Relaxed structures: PdSe2 on WSeTe

In the stack, the two sheets are strained by up to about 3% to share a cell.

The stack (Pd8Se29Te13W13), relaxed in r2SCAN+rVV10:
63
Lattice="12.5256 0 0 -6.7602 10.5447 0 0 0 22.5062" pbc="T T F"
Se 5.279 0.26 6.999
Se 8.611 1.073 7
Se -0.577 1.89 6.996
Se 2.759 2.707 6.997
Se 6.091 3.513 6.994
Se 9.427 4.323 7.001
Se 0.232 5.135 7.005
Se 3.565 5.953 7.008
Se 6.896 6.764 7.007
Se -2.291 7.572 7.009
Se 1.04 8.378 7.01
Se 4.376 9.189 7.006
Se -4.818 9.999 7.003
W 0.008 0.01 8.613
W 3.352 0.819 8.603
W 6.675 1.624 8.606
W 10.021 2.426 8.609
W 0.824 3.243 8.612
W 4.167 4.064 8.61
W 7.49 4.872 8.606
W -1.698 5.685 8.616
W 1.633 6.493 8.621
W 4.969 7.308 8.625
W -4.221 8.114 8.621
W -0.89 8.927 8.626
W 2.445 9.733 8.617
Te 9.422 4.312 10.446
Te 5.269 0.276 10.473
Te 8.6 1.077 10.459
Te -0.577 1.89 10.48
Te 2.769 2.707 10.458
Te 6.102 3.51 10.463
Te 0.232 5.123 10.468
Te 3.567 5.943 10.477
Te 6.903 6.755 10.48
Te -2.292 7.567 10.487
Te 1.045 8.378 10.48
Te 4.378 9.198 10.482
Te -4.817 10.016 10.456
Se 9.603 1.123 13.97
Se 1.88 1.889 13.985
Se 4.745 3.752 13.981
Se 9.594 4.552 14.003
Se -0.055 6.394 13.982
Se 4.776 7.167 13.972
Se -4.878 9.009 13.995
Se -0.041 9.804 13.968
Pd 0.307 0.164 14.738
Pd 4.159 1.481 14.727
Pd 8.011 2.803 14.725
Pd -0.656 4.124 14.737
Pd 3.183 5.443 14.736
Pd 7.046 6.75 14.741
Pd -1.633 8.08 14.733
Pd 2.23 9.398 14.724
Se 6.426 1.083 15.504
Se 11.279 1.86 15.528
Se 1.606 3.721 15.521
Se 6.448 4.488 15.51
Se -3.215 6.367 15.548
Se 1.631 7.14 15.521
Se 4.489 8.99 15.511
Se -3.188 9.768 15.523
